Relaxed crystal structures

DyCd (Pm-3m), relaxed in r2SCAN:
{"group": "Pm-3m", "cell": {"a": 3.722}, "sites": [["Dy", "1a", 0, 0, 0], ["Cd", "1b", 0.5, 0.5, 0.5]]}

YbPd (Pm-3m), relaxed in r2SCAN:
{"group": "Pm-3m", "cell": {"a": 3.466}, "sites": [["Yb", "1a", 0, 0, 0], ["Pd", "1b", 0.5, 0.5, 0.5]]}

ScIr (Pm-3m), relaxed in r2SCAN:
{"group": "Pm-3m", "cell": {"a": 3.211}, "sites": [["Sc", "1a", 0, 0, 0], ["Ir", "1b", 0.5, 0.5, 0.5]]}
